Relaxed structures from a DFT study of In on Al's site at the coherent twin boundary on (111) in Al (Fm-3m)

They can include metastable forms, forms that only their symmetry keeps from distorting, and reference structures, such as a clean host or a free molecule. Many lattices were held, and may come from another functional. Learned potentials proposed many of the starting structures, and made any amorphous part.

A periodic cell with the fault and a point defect at one site (191 Al and 1 In atoms), relaxed in r2SCAN:
192
Lattice="8.4618 -4.8854 0 0 9.7708 0 0 0 36.9409" pbc="T T T"
Al 5.641 -3.257 2.239
Al 8.46 -3.256 2.235
Al 4.231 -0.816 2.235
Al 7.048 -0.812 2.235
Al 2.821 1.628 2.234
Al 5.643 1.629 2.235
Al 1.409 4.072 2.235
Al 4.232 4.072 2.235
Al 7.055 4.073 2.235
Al 0 6.514 2.239
Al 2.821 6.51 2.235
Al 1.41 8.955 2.235
Al 7.055 -4.068 4.547
Al 5.636 -1.627 4.547
Al 8.45 -1.622 4.531
Al 1.409 0.813 4.532
Al 4.232 0.813 4.532
Al 7.048 0.818 4.547
Al 2.821 3.259 4.532
Al 5.653 3.264 4.531
Al 1.409 5.694 4.547
Al 4.232 5.694 4.547
Al 0.005 8.144 4.547
Al 2.821 8.128 4.531
Al 2.821 -0.037 6.796
Al 1.378 2.461 6.796
Al 4.263 2.461 6.796
Al 7.041 -2.434 6.85
Al 0.01 0.006 6.86
Al 5.631 0.006 6.86
Al 8.449 0.005 6.85
Al 7.062 2.451 6.85
Al 2.821 4.874 6.86
Al 5.654 4.89 6.85
Al 1.412 7.315 6.85
Al 4.229 7.315 6.85
Al 5.641 -3.257 9.192
Al 8.397 -3.249 9.192
Al 4.256 -0.874 9.192
Al 7.047 -0.812 9.192
In 2.821 1.628 9.192
Al 5.706 1.637 9.192
Al 1.371 4.123 9.192
Al 4.27 4.123 9.192
Al 7.056 4.074 9.192
Al 0 6.514 9.192
Al 2.821 6.509 9.192
Al 1.385 8.896 9.192
Al 7.041 -2.434 11.533
Al 0.01 0.006 11.524
Al 5.631 0.006 11.524
Al 8.449 0.005 11.533
Al 7.062 2.451 11.533
Al 2.821 4.874 11.524
Al 5.654 4.89 11.533
Al 1.412 7.315 11.533
Al 4.229 7.315 11.533
Al 2.821 -0.037 11.588
Al 1.378 2.461 11.588
Al 4.263 2.461 11.588
Al 7.055 -4.068 13.836
Al 5.636 -1.627 13.836
Al 7.048 0.818 13.836
Al 1.409 5.694 13.836
Al 4.232 5.694 13.836
Al 0.005 8.144 13.836
Al 8.45 -1.622 13.853
Al 1.409 0.813 13.851
Al 4.232 0.813 13.851
Al 2.821 3.259 13.851
Al 5.653 3.264 13.853
Al 2.821 8.128 13.853
Al 5.641 -3.257 16.144
Al 8.46 -3.256 16.149
Al 4.231 -0.816 16.149
Al 7.048 -0.812 16.148
Al 2.821 1.628 16.15
Al 5.643 1.629 16.149
Al 1.409 4.072 16.149
Al 4.232 4.072 16.149
Al 7.055 4.073 16.148
Al 0 6.514 16.144
Al 2.821 6.51 16.148
Al 1.41 8.955 16.149
Al 4.231 -2.443 18.447
Al 7.051 -2.442 18.447
Al 0.001 0 18.448
Al 2.821 0 18.449
Al 5.641 0 18.448
Al 1.41 2.443 18.449
Al 4.231 2.443 18.449
Al 7.052 2.443 18.447
Al -0.001 4.886 18.447
Al 2.821 4.885 18.448
Al 5.642 4.886 18.447
Al 1.41 7.327 18.447
Al 7.052 -4.071 20.747
Al 2.821 -1.628 20.747
Al 5.641 -1.628 20.747
Al 1.411 0.814 20.748
Al 4.231 0.814 20.748
Al 7.051 0.814 20.747
Al 0 3.257 20.747
Al 2.821 3.257 20.748
Al 5.641 3.257 20.747
Al 1.41 5.699 20.747
Al 4.231 5.699 20.747
Al 0 8.143 20.747
Al 5.641 -3.257 23.049
Al 1.411 -0.813 23.049
Al 4.231 -0.813 23.049
Al 7.051 -0.814 23.049
Al 0.001 1.628 23.049
Al 2.821 1.628 23.049
Al 5.64 1.628 23.049
Al 1.411 4.07 23.049
Al 4.23 4.07 23.049
Al 7.052 4.071 23.049
Al 0 6.514 23.049
Al 2.821 6.514 23.049
Al 4.231 -2.443 25.345
Al 7.052 -2.443 25.345
Al 0.001 0 25.345
Al 2.821 0 25.345
Al 5.64 0 25.345
Al 1.411 2.442 25.345
Al 4.231 2.442 25.345
Al 7.051 2.443 25.345
Al 0 4.885 25.345
Al 2.821 4.885 25.345
Al 5.641 4.885 25.345
Al 1.411 7.328 25.345
Al 7.052 -4.071 27.662
Al 2.821 -1.628 27.662
Al 5.641 -1.628 27.662
Al 1.41 0.814 27.662
Al 4.231 0.814 27.662
Al 7.051 0.814 27.662
Al 0 3.257 27.662
Al 2.821 3.257 27.662
Al 5.641 3.257 27.662
Al 1.41 5.699 27.662
Al 4.231 5.699 27.662
Al 0 8.143 27.662
Al 4.231 -2.443 29.979
Al 7.052 -2.443 29.979
Al 0.001 0 29.979
Al 2.821 0 29.979
Al 5.64 0 29.979
Al 1.411 2.442 29.979
Al 4.231 2.442 29.979
Al 7.051 2.443 29.979
Al 0 4.885 29.979
Al 2.821 4.885 29.979
Al 5.641 4.885 29.979
Al 1.411 7.328 29.979
Al 5.641 -3.257 32.276
Al 1.411 -0.813 32.275
Al 4.231 -0.813 32.275
Al 7.051 -0.814 32.276
Al 0.001 1.628 32.275
Al 2.821 1.628 32.275
Al 5.64 1.628 32.275
Al 1.411 4.07 32.275
Al 4.23 4.07 32.275
Al 7.052 4.071 32.276
Al 0 6.514 32.276
Al 2.821 6.514 32.276
Al 7.052 -4.071 34.577
Al 2.821 -1.628 34.577
Al 5.641 -1.628 34.577
Al 1.411 0.814 34.576
Al 4.231 0.814 34.576
Al 7.051 0.814 34.577
Al 0 3.257 34.577
Al 2.821 3.257 34.576
Al 5.641 3.257 34.577
Al 1.41 5.699 34.577
Al 4.231 5.699 34.577
Al 0 8.143 34.577
Al 4.231 -2.443 36.877
Al 7.051 -2.442 36.877
Al 0.001 0 36.877
Al 2.821 0 36.876
Al 5.641 0 36.877
Al 1.41 2.443 36.876
Al 4.231 2.443 36.876
Al 7.052 2.443 36.877
Al -0.001 4.886 36.877
Al 2.821 4.885 36.877
Al 5.642 4.886 36.877
Al 1.41 7.327 36.877

A periodic cell with the fault and a point defect at one site (191 Al and 1 In atoms), relaxed in r2SCAN:
192
Lattice="8.4618 -4.8854 0 0 9.7708 0 0 0 36.9409" pbc="T T T"
Al 5.63 -3.25 2.223
Al 1.412 -0.815 2.225
Al 4.228 -0.811 2.24
Al 7.05 -0.819 2.24
Al 0 1.631 2.225
Al 2.832 1.635 2.223
Al 5.645 1.63 2.24
Al 1.411 4.067 2.24
Al 4.234 4.074 2.24
Al 7.05 4.07 2.225
Al 0 6.501 2.223
Al 2.816 6.515 2.24
Al 7.016 -4.051 4.492
Al 5.629 -1.623 4.55
Al 1.446 0.835 4.492
Al 4.242 0.822 4.55
Al 7.053 0.801 4.55
Al 2.833 3.262 4.55
Al 1.409 5.686 4.55
Al 4.22 5.707 4.55
Al 0 8.101 4.492
Al 2.812 -1.624 4.557
Al 0 3.247 4.557
Al 5.649 3.262 4.557
Al 4.23 -2.442 6.87
Al 7.019 -2.388 6.869
In 0 0 6.86
Al 2.884 0.001 6.869
Al 5.641 0 6.869
Al 4.231 2.443 6.87
Al 7.02 2.387 6.869
Al 1.443 2.497 6.869
Al 0 4.885 6.87
Al 2.821 4.885 6.869
Al 5.578 4.886 6.869
Al 1.441 7.273 6.869
Al 5.65 -3.262 9.205
Al 4.24 -0.82 9.211
Al 7.052 -0.803 9.211
Al 2.811 1.623 9.205
Al 5.631 1.623 9.211
Al 1.41 4.083 9.211
Al 4.221 4.065 9.211
Al 0 6.525 9.205
Al 2.831 6.509 9.211
Al 1.44 -0.832 9.263
Al 0 1.663 9.263
Al 7.021 4.054 9.263
Al 4.232 -2.444 11.537
Al 7.046 -2.437 11.549
Al 0 0 11.545
Al 2.828 0.002 11.549
Al 5.641 0 11.539
Al 1.416 2.448 11.549
Al 4.229 2.442 11.537
Al 7.05 2.435 11.549
Al 0 4.887 11.537
Al 2.821 4.885 11.539
Al 5.634 4.888 11.549
Al 1.412 7.321 11.549
Al 7.051 -4.071 13.844
Al 2.821 -1.629 13.841
Al 5.64 -1.628 13.842
Al 1.41 0.814 13.844
Al 4.232 0.815 13.842
Al 7.052 0.813 13.842
Al 0 3.258 13.841
Al 2.822 3.257 13.842
Al 5.641 3.257 13.841
Al 1.41 5.698 13.842
Al 4.23 5.701 13.842
Al 0 8.142 13.844
Al 5.641 -3.257 16.144
Al 1.41 -0.814 16.144
Al 4.231 -0.814 16.144
Al 7.051 -0.815 16.144
Al 0 1.628 16.144
Al 2.821 1.628 16.144
Al 5.642 1.629 16.144
Al 1.41 4.071 16.144
Al 4.231 4.072 16.144
Al 7.052 4.071 16.144
Al 0 6.514 16.144
Al 2.82 6.514 16.144
Al 4.231 -2.443 18.443
Al 7.052 -2.443 18.443
Al 0 0 18.443
Al 2.82 0 18.443
Al 5.641 0 18.443
Al 1.41 2.442 18.443
Al 4.231 2.443 18.443
Al 7.052 2.443 18.443
Al 0 4.885 18.443
Al 2.821 4.885 18.443
Al 5.642 4.886 18.443
Al 1.41 7.329 18.443
Al 7.052 -4.072 20.741
Al 2.82 -1.628 20.742
Al 5.641 -1.629 20.742
Al 1.41 0.814 20.741
Al 4.23 0.814 20.742
Al 7.052 0.815 20.742
Al 0 3.256 20.742
Al 2.82 3.257 20.742
Al 5.642 3.257 20.742
Al 1.41 5.7 20.742
Al 4.231 5.7 20.742
Al 0 8.143 20.741
Al 5.642 -3.257 23.043
Al 1.41 -0.814 23.043
Al 4.23 -0.814 23.043
Al 7.052 -0.815 23.043
Al 0 1.628 23.043
Al 2.82 1.628 23.043
Al 5.641 1.629 23.043
Al 1.41 4.071 23.043
Al 4.231 4.071 23.043
Al 7.052 4.071 23.043
Al 0 6.514 23.043
Al 2.82 6.514 23.043
Al 4.231 -2.443 25.34
Al 7.052 -2.443 25.34
Al 0 0 25.34
Al 2.82 0 25.34
Al 5.641 0 25.339
Al 1.41 2.442 25.34
Al 4.231 2.443 25.34
Al 7.052 2.443 25.34
Al 0 4.885 25.34
Al 2.821 4.885 25.339
Al 5.642 4.885 25.34
Al 1.41 7.329 25.34
Al 7.052 -4.071 27.656
Al 2.82 -1.628 27.656
Al 5.641 -1.629 27.656
Al 1.41 0.814 27.656
Al 4.231 0.814 27.656
Al 7.052 0.814 27.656
Al 0 3.257 27.656
Al 2.821 3.257 27.656
Al 5.642 3.257 27.656
Al 1.41 5.7 27.656
Al 4.231 5.7 27.656
Al 0 8.143 27.656
Al 4.231 -2.443 29.974
Al 7.052 -2.443 29.973
Al 0 0 29.973
Al 2.82 0 29.973
Al 5.641 0 29.974
Al 1.41 2.442 29.973
Al 4.231 2.443 29.974
Al 7.052 2.443 29.973
Al 0 4.885 29.974
Al 2.821 4.885 29.974
Al 5.642 4.885 29.973
Al 1.41 7.329 29.973
Al 5.641 -3.257 32.27
Al 1.41 -0.814 32.269
Al 4.23 -0.814 32.27
Al 7.051 -0.815 32.27
Al 0 1.628 32.269
Al 2.821 1.629 32.27
Al 5.642 1.629 32.27
Al 1.41 4.071 32.27
Al 4.231 4.072 32.27
Al 7.052 4.071 32.269
Al 0 6.514 32.27
Al 2.82 6.514 32.27
Al 7.051 -4.071 34.572
Al 2.82 -1.628 34.572
Al 5.641 -1.628 34.573
Al 1.411 0.815 34.572
Al 4.231 0.815 34.573
Al 7.052 0.814 34.573
Al 0 3.256 34.572
Al 2.821 3.257 34.573
Al 5.642 3.257 34.572
Al 1.41 5.699 34.573
Al 4.23 5.7 34.573
Al 0 8.142 34.572
Al 4.227 -2.441 36.872
Al 7.05 -2.442 36.871
Al 0 0 36.87
Al 2.822 0.001 36.871
Al 5.641 0 36.875
Al 1.412 2.444 36.871
Al 4.235 2.445 36.872
Al 7.051 2.441 36.871
Al 0 4.881 36.872
Al 2.821 4.885 36.875
Al 5.639 4.886 36.871
Al 1.411 7.326 36.871

A periodic cell with the fault and a point defect at one site (191 Al and 1 In atoms), relaxed in r2SCAN:
192
Lattice="8.4618 -4.8854 0 0 9.7708 0 0 0 36.9409" pbc="T T T"
Al 5.631 -3.25 2.242
Al 8.428 -3.237 2.188
Al 4.224 -0.81 2.249
Al 7.04 -0.809 2.242
Al 2.855 1.648 2.188
Al 5.651 1.636 2.242
Al 1.41 4.063 2.249
Al 4.242 4.076 2.242
Al 7.059 4.075 2.249
Al 0.001 6.501 2.242
Al 2.819 6.501 2.242
Al 1.41 8.917 2.188
Al 5.641 -1.629 4.567
Al 8.431 -1.574 4.568
In 1.41 0.814 4.569
Al 4.294 0.814 4.568
Al 7.051 0.814 4.567
Al 8.43 3.203 4.568
Al 2.852 3.311 4.568
Al 5.641 3.257 4.567
Al 1.41 5.7 4.567
Al 4.231 5.7 4.567
Al 6.989 5.7 4.568
Al 2.852 8.088 4.568
Al 4.243 -2.448 6.887
Al 7.06 -2.447 6.879
Al 2.856 -0.02 6.944
Al 5.652 -0.008 6.887
Al 4.223 2.438 6.879
Al 7.039 2.437 6.887
Al 1.41 2.483 6.944
Al 0.001 4.899 6.887
Al 2.819 4.899 6.887
Al 5.63 4.878 6.887
Al 8.427 4.865 6.944
Al 1.41 7.338 6.879
Al 8.461 -3.256 9.227
Al 4.242 -0.821 9.228
Al 7.056 -0.816 9.212
Al 2.821 1.629 9.227
Al 5.638 1.625 9.212
Al 8.461 1.633 9.212
Al 1.41 4.084 9.228
Al 4.226 4.07 9.212
Al 7.04 4.065 9.228
Al 2.822 6.518 9.212
Al 5.645 6.511 9.212
Al 1.41 8.956 9.227
Al 7.05 -2.442 11.538
Al 2.822 -0.001 11.543
Al 5.643 0.001 11.537
Al 8.46 0.001 11.537
Al 1.41 2.444 11.543
Al 4.232 2.444 11.538
Al 7.051 2.441 11.537
Al 2.822 4.887 11.537
Al 5.639 4.886 11.537
Al 8.46 4.885 11.543
Al 1.41 7.326 11.538
Al 4.231 7.326 11.537
Al 7.051 -4.071 13.836
Al 2.821 -1.629 13.836
Al 5.641 -1.628 13.836
Al 1.41 0.814 13.837
Al 4.231 0.814 13.836
Al 7.051 0.814 13.837
Al 0 3.257 13.836
Al 2.821 3.257 13.836
Al 5.641 3.257 13.836
Al 1.41 5.7 13.836
Al 4.231 5.7 13.837
Al 0 8.142 13.836
Al 5.642 -3.257 16.138
Al 1.41 -0.814 16.138
Al 4.23 -0.814 16.138
Al 7.052 -0.815 16.138
Al 0 1.628 16.138
Al 2.82 1.628 16.138
Al 5.641 1.629 16.138
Al 1.41 4.07 16.138
Al 4.231 4.071 16.138
Al 7.052 4.072 16.138
Al 0 6.514 16.138
Al 2.82 6.514 16.138
Al 4.231 -2.442 18.437
Al 7.052 -2.443 18.438
Al 0 0 18.438
Al 2.82 0 18.438
Al 5.641 0 18.437
Al 1.41 2.442 18.438
Al 4.23 2.442 18.438
Al 7.052 2.443 18.437
Al 0 4.885 18.437
Al 2.82 4.885 18.437
Al 5.642 4.885 18.437
Al 1.41 7.329 18.438
Al 7.052 -4.071 20.736
Al 2.82 -1.628 20.736
Al 5.641 -1.628 20.736
Al 1.41 0.814 20.736
Al 4.23 0.814 20.736
Al 7.051 0.814 20.736
Al 0 3.256 20.736
Al 2.82 3.256 20.736
Al 5.641 3.257 20.736
Al 1.41 5.7 20.736
Al 4.231 5.7 20.736
Al 0 8.143 20.736
Al 5.641 -3.257 23.038
Al 1.41 -0.814 23.038
Al 4.23 -0.814 23.038
Al 7.051 -0.814 23.038
Al 0 1.628 23.038
Al 2.82 1.628 23.038
Al 5.641 1.629 23.038
Al 1.41 4.07 23.038
Al 4.231 4.071 23.038
Al 7.052 4.072 23.038
Al 0 6.514 23.038
Al 2.82 6.514 23.038
Al 4.231 -2.442 25.335
Al 7.052 -2.443 25.335
Al 0 0 25.335
Al 2.82 0 25.335
Al 5.641 0 25.335
Al 1.41 2.442 25.335
Al 4.23 2.442 25.335
Al 7.052 2.443 25.335
Al 0 4.885 25.335
Al 2.82 4.885 25.335
Al 5.642 4.885 25.335
Al 1.41 7.329 25.335
Al 7.052 -4.071 27.652
Al 2.82 -1.628 27.652
Al 5.641 -1.628 27.652
Al 1.41 0.814 27.651
Al 4.23 0.814 27.652
Al 7.051 0.814 27.652
Al 0 3.256 27.652
Al 2.82 3.256 27.652
Al 5.641 3.257 27.652
Al 1.41 5.699 27.652
Al 4.231 5.7 27.652
Al 0 8.143 27.652
Al 4.23 -2.442 29.969
Al 7.051 -2.443 29.969
Al 0 0 29.968
Al 2.82 0 29.968
Al 5.641 0 29.969
Al 1.41 2.442 29.968
Al 4.231 2.443 29.969
Al 7.052 2.443 29.969
Al 0 4.885 29.969
Al 2.821 4.885 29.969
Al 5.642 4.886 29.969
Al 1.41 7.328 29.969
Al 5.641 -3.256 32.267
Al 1.41 -0.815 32.266
Al 4.231 -0.814 32.266
Al 7.051 -0.814 32.267
Al -0.001 1.629 32.266
Al 2.821 1.629 32.266
Al 5.642 1.629 32.267
Al 1.41 4.071 32.266
Al 4.232 4.072 32.267
Al 7.052 4.071 32.266
Al 0 6.513 32.267
Al 2.821 6.513 32.267
Al 7.05 -4.071 34.568
Al 5.637 -1.626 34.568
Al 8.46 -1.627 34.568
Al 1.41 0.814 34.568
Al 4.233 0.815 34.568
Al 7.051 0.814 34.572
Al 2.822 3.258 34.568
Al 5.645 3.259 34.568
Al 1.41 5.695 34.568
Al 4.231 5.7 34.572
Al 0 8.141 34.568
Al 2.821 8.141 34.568
Al 7.04 -2.436 36.861
Al 2.822 -0.001 36.863
Al 5.638 0.003 36.877
Al 8.461 -0.005 36.877
Al 1.41 2.445 36.863
Al 4.242 2.449 36.861
Al 7.056 2.444 36.877
Al 2.822 4.881 36.877
Al 5.645 4.889 36.877
Al 8.46 4.885 36.863
Al 1.41 7.315 36.861
Al 4.226 7.33 36.877

A periodic cell with the fault and a point defect at one site (191 Al and 1 In atoms), relaxed in r2SCAN:
192
Lattice="8.4618 -4.8854 0 0 9.7708 0 0 0 36.9409" pbc="T T T"
Al 5.641 -3.257 2.26
Al 8.398 -3.257 2.26
Al 4.263 -0.869 2.26
Al 7.052 -0.814 2.26
In 2.821 1.628 2.261
Al 5.705 1.628 2.26
Al 1.378 4.126 2.26
Al 4.263 4.126 2.26
Al 7.051 4.071 2.26
Al 0 6.514 2.26
Al 2.821 6.514 2.26
Al 1.378 8.901 2.26
Al 2.821 -1.62 4.578
Al 5.653 -1.634 4.585
Al 1.376 0.794 4.639
Al 4.265 0.794 4.639
Al 7.062 0.807 4.585
Al 0.007 3.253 4.578
Al 2.821 3.297 4.639
Al 5.634 3.253 4.578
Al 8.45 3.252 4.585
Al 1.412 5.712 4.585
Al 4.229 5.712 4.585
Al 7.041 5.692 4.585
Al 4.232 -2.438 6.889
Al 7.055 -2.446 6.889
Al 2.821 -0.002 6.904
Al 5.653 -0.007 6.906
Al 1.409 2.444 6.904
Al 4.232 2.444 6.904
Al 7.048 2.439 6.889
Al 0.005 4.884 6.889
Al 2.821 4.898 6.906
Al 5.637 4.884 6.889
Al 8.45 4.879 6.906
Al 1.409 7.333 6.889
Al 5.641 -3.257 9.213
Al 8.46 -3.258 9.217
Al 4.232 -0.815 9.217
Al 7.055 -0.816 9.217
Al 2.821 1.628 9.219
Al 5.642 1.628 9.217
Al 1.41 4.073 9.217
Al 4.231 4.073 9.217
Al 7.048 4.069 9.217
Al 0 6.514 9.213
Al 2.821 6.518 9.217
Al 1.409 8.956 9.217
Al 4.231 -2.443 11.534
Al 7.051 -2.443 11.534
Al 0 0 11.534
Al 2.821 0 11.536
Al 5.641 0 11.534
Al 1.41 2.443 11.536
Al 4.231 2.443 11.536
Al 7.052 2.443 11.534
Al 0 4.886 11.534
Al 2.821 4.886 11.534
Al 5.641 4.886 11.534
Al 1.41 7.328 11.534
Al 7.052 -4.071 13.832
Al 2.821 -1.628 13.832
Al 5.641 -1.628 13.832
Al 1.41 0.814 13.832
Al 4.231 0.814 13.832
Al 7.051 0.814 13.832
Al 0 3.257 13.832
Al 2.821 3.257 13.832
Al 5.641 3.257 13.832
Al 1.411 5.7 13.832
Al 4.231 5.7 13.832
Al 0 8.143 13.832
Al 5.641 -3.257 16.133
Al 1.411 -0.814 16.133
Al 4.23 -0.814 16.133
Al 7.052 -0.814 16.133
Al 0.001 1.628 16.133
Al 2.821 1.628 16.133
Al 5.64 1.628 16.133
Al 1.411 4.07 16.133
Al 4.23 4.07 16.133
Al 7.051 4.071 16.133
Al 0 6.514 16.133
Al 2.821 6.514 16.133
Al 4.231 -2.443 18.432
Al 7.052 -2.443 18.432
Al 0.001 0 18.432
Al 2.821 0.001 18.432
Al 5.641 0 18.432
Al 1.411 2.442 18.432
Al 4.23 2.442 18.432
Al 7.051 2.443 18.432
Al 0 4.885 18.432
Al 2.821 4.885 18.432
Al 5.641 4.885 18.432
Al 1.41 7.328 18.432
Al 7.052 -4.071 20.731
Al 2.821 -1.628 20.731
Al 5.641 -1.628 20.731
Al 1.411 0.814 20.731
Al 4.231 0.814 20.731
Al 7.051 0.814 20.731
Al 0 3.257 20.731
Al 2.821 3.257 20.731
Al 5.641 3.257 20.731
Al 1.41 5.7 20.731
Al 4.231 5.7 20.731
Al 0 8.143 20.731
Al 5.641 -3.257 23.033
Al 1.411 -0.814 23.033
Al 4.231 -0.814 23.033
Al 7.051 -0.814 23.033
Al 0.001 1.628 23.033
Al 2.821 1.628 23.033
Al 5.64 1.628 23.033
Al 1.411 4.071 23.033
Al 4.231 4.071 23.033
Al 7.052 4.071 23.033
Al 0 6.514 23.033
Al 2.821 6.514 23.033
Al 4.231 -2.443 25.33
Al 7.052 -2.443 25.33
Al 0 0 25.33
Al 2.821 0.001 25.33
Al 5.641 0 25.33
Al 1.411 2.442 25.33
Al 4.23 2.442 25.33
Al 7.051 2.443 25.33
Al 0 4.885 25.33
Al 2.821 4.885 25.33
Al 5.641 4.885 25.33
Al 1.41 7.328 25.33
Al 7.052 -4.071 27.647
Al 2.821 -1.628 27.647
Al 5.641 -1.628 27.647
Al 1.411 0.814 27.646
Al 4.231 0.814 27.646
Al 7.051 0.814 27.647
Al 0 3.257 27.647
Al 2.821 3.257 27.646
Al 5.641 3.257 27.647
Al 1.41 5.699 27.647
Al 4.231 5.699 27.647
Al 0 8.143 27.647
Al 4.231 -2.443 29.965
Al 7.051 -2.442 29.965
Al 0 0 29.964
Al 2.821 0 29.964
Al 5.641 0 29.964
Al 1.41 2.443 29.964
Al 4.231 2.443 29.964
Al 7.052 2.443 29.965
Al -0.001 4.886 29.965
Al 2.821 4.885 29.964
Al 5.642 4.886 29.965
Al 1.41 7.328 29.965
Al 5.641 -3.257 32.265
Al 8.46 -3.256 32.261
Al 4.231 -0.816 32.261
Al 7.048 -0.812 32.261
Al 2.821 1.628 32.26
Al 5.643 1.629 32.261
Al 1.409 4.072 32.261
Al 4.232 4.072 32.261
Al 7.055 4.073 32.261
Al 0 6.514 32.265
Al 2.821 6.51 32.261
Al 1.41 8.955 32.261
Al 7.055 -4.068 34.572
Al 5.637 -1.627 34.572
Al 8.451 -1.622 34.557
Al 1.409 0.813 34.559
Al 4.233 0.813 34.559
Al 7.048 0.817 34.572
Al 2.821 3.259 34.559
Al 5.652 3.263 34.557
Al 1.409 5.695 34.572
Al 4.232 5.695 34.572
Al 0.004 8.144 34.572
Al 2.821 8.129 34.557
Al 2.821 -0.039 36.825
Al 1.377 2.462 36.825
Al 4.265 2.462 36.825
Al 7.041 -2.435 36.879
Al 0.007 0.004 36.886
Al 5.634 0.004 36.886
Al 8.45 0.005 36.879
Al 7.062 2.45 36.879
Al 2.821 4.877 36.886
Al 5.653 4.891 36.879
Al 1.412 7.315 36.879
Al 4.23 7.315 36.879

A periodic cell with the fault and a point defect at one site (191 Al and 1 In atoms), relaxed in r2SCAN:
192
Lattice="8.4618 -4.8854 0 0 9.7708 0 0 0 36.9409" pbc="T T T"
Al 5.648 -3.261 2.272
Al 1.444 -0.834 2.333
Al 4.241 -0.822 2.279
Al 7.053 -0.801 2.279
Al 2.813 1.624 2.272
Al 5.629 1.623 2.279
Al 0 1.668 2.333
Al 1.409 4.084 2.279
Al 4.22 4.063 2.279
Al 7.017 4.051 2.333
Al 0 6.522 2.272
Al 2.832 6.509 2.279
Al 7.05 -4.07 4.602
Al 2.832 -1.635 4.604
Al 5.645 -1.63 4.588
Al 1.412 0.815 4.602
Al 4.228 0.811 4.588
Al 7.051 0.819 4.588
Al 0 3.27 4.604
Al 2.816 3.255 4.588
Al 5.63 3.251 4.604
Al 1.411 5.704 4.588
Al 4.234 5.697 4.588
Al 0 8.141 4.602
Al 4.234 -2.445 6.894
Al 7.051 -2.441 6.895
Al 0 0 6.895
Al 2.822 0 6.895
Al 5.641 0 6.891
Al 1.411 2.444 6.895
Al 4.227 2.441 6.894
Al 7.05 2.441 6.895
Al 0 4.889 6.894
Al 2.821 4.885 6.891
Al 5.639 4.885 6.895
Al 1.412 7.327 6.895
Al 5.642 -3.257 9.212
Al 1.411 -0.814 9.212
Al 4.231 -0.814 9.211
Al 7.051 -0.814 9.211
Al 0 1.629 9.212
Al 2.82 1.628 9.212
Al 5.641 1.628 9.211
Al 1.41 4.072 9.211
Al 4.23 4.071 9.211
Al 7.051 4.071 9.212
Al 0 6.514 9.212
Al 2.821 6.514 9.211
Al 4.231 -2.443 11.53
Al 7.052 -2.443 11.529
Al 0 0 11.529
Al 2.82 0 11.529
Al 5.641 0 11.529
Al 1.41 2.442 11.529
Al 4.231 2.443 11.53
Al 7.052 2.443 11.529
Al 0 4.885 11.53
Al 2.821 4.885 11.529
Al 5.642 4.885 11.529
Al 1.41 7.329 11.529
Al 7.052 -4.071 13.826
Al 2.82 -1.628 13.826
Al 5.641 -1.629 13.826
Al 1.41 0.814 13.826
Al 4.231 0.814 13.826
Al 7.052 0.815 13.826
Al 0 3.256 13.826
Al 2.82 3.257 13.826
Al 5.642 3.257 13.826
Al 1.41 5.7 13.826
Al 4.231 5.7 13.826
Al 0 8.143 13.826
Al 5.642 -3.257 16.128
Al 1.41 -0.814 16.128
Al 4.231 -0.814 16.128
Al 7.052 -0.814 16.128
Al 0 1.628 16.128
Al 2.82 1.628 16.128
Al 5.641 1.629 16.128
Al 1.41 4.071 16.128
Al 4.231 4.071 16.128
Al 7.052 4.071 16.128
Al 0 6.514 16.128
Al 2.821 6.514 16.128
Al 4.231 -2.443 18.427
Al 7.052 -2.443 18.427
Al 0 0 18.427
Al 2.82 0 18.427
Al 5.641 0 18.427
Al 1.41 2.442 18.427
Al 4.231 2.443 18.427
Al 7.052 2.443 18.427
Al 0 4.885 18.427
Al 2.821 4.885 18.427
Al 5.642 4.885 18.427
Al 1.41 7.329 18.427
Al 7.052 -4.071 20.726
Al 2.82 -1.628 20.726
Al 5.641 -1.629 20.726
Al 1.41 0.814 20.726
Al 4.231 0.814 20.726
Al 7.052 0.814 20.726
Al 0 3.256 20.726
Al 2.821 3.257 20.726
Al 5.642 3.257 20.726
Al 1.41 5.7 20.726
Al 4.231 5.7 20.726
Al 0 8.143 20.726
Al 5.642 -3.257 23.028
Al 1.41 -0.814 23.028
Al 4.231 -0.814 23.028
Al 7.052 -0.815 23.028
Al 0 1.628 23.028
Al 2.82 1.628 23.028
Al 5.641 1.629 23.028
Al 1.41 4.071 23.028
Al 4.231 4.071 23.028
Al 7.052 4.071 23.028
Al 0 6.515 23.028
Al 2.82 6.514 23.028
Al 4.231 -2.443 25.324
Al 7.052 -2.443 25.325
Al 0 0 25.325
Al 2.82 0 25.325
Al 5.641 0 25.325
Al 1.41 2.442 25.325
Al 4.231 2.443 25.324
Al 7.052 2.443 25.325
Al 0 4.885 25.324
Al 2.821 4.885 25.325
Al 5.642 4.885 25.325
Al 1.41 7.329 25.325
Al 7.051 -4.071 27.642
Al 2.82 -1.628 27.642
Al 5.641 -1.628 27.643
Al 1.411 0.814 27.642
Al 4.231 0.814 27.643
Al 7.051 0.814 27.643
Al 0 3.256 27.642
Al 2.821 3.257 27.643
Al 5.642 3.257 27.642
Al 1.41 5.699 27.643
Al 4.23 5.7 27.643
Al 0 8.142 27.642
Al 4.227 -2.441 29.96
Al 7.05 -2.441 29.959
Al 0 0 29.959
Al 2.822 0 29.959
Al 5.641 0 29.963
Al 1.412 2.444 29.959
Al 4.234 2.445 29.96
Al 7.051 2.441 29.959
Al 0 4.881 29.96
Al 2.821 4.885 29.963
Al 5.639 4.886 29.959
Al 1.411 7.326 29.959
Al 5.63 -3.251 32.25
Al 2.832 1.635 32.25
Al 0 6.501 32.25
Al 1.412 -0.815 32.252
Al 4.228 -0.811 32.266
Al 7.051 -0.819 32.266
Al 0 1.63 32.252
Al 5.645 1.63 32.266
Al 1.411 4.067 32.266
Al 4.234 4.074 32.266
Al 7.05 4.07 32.252
Al 2.816 6.515 32.266
Al 7.017 -4.051 34.521
Al 1.444 0.834 34.521
Al 0 8.103 34.521
Al 2.813 -1.624 34.582
Al 5.629 -1.623 34.575
Al 4.241 0.822 34.575
Al 7.053 0.801 34.575
Al 0 3.249 34.582
Al 2.832 3.262 34.575
Al 5.648 3.261 34.582
Al 1.409 5.687 34.575
Al 4.22 5.707 34.575
Al 4.231 -2.443 36.897
Al 7.02 -2.388 36.897
In 0 0 36.897
Al 2.884 0 36.897
Al 5.641 0 36.897
Al 4.231 2.443 36.897
Al 7.02 2.388 36.897
Al 1.442 2.497 36.897
Al 0 4.885 36.897
Al 2.821 4.885 36.897
Al 5.578 4.885 36.897
Al 1.442 7.274 36.897
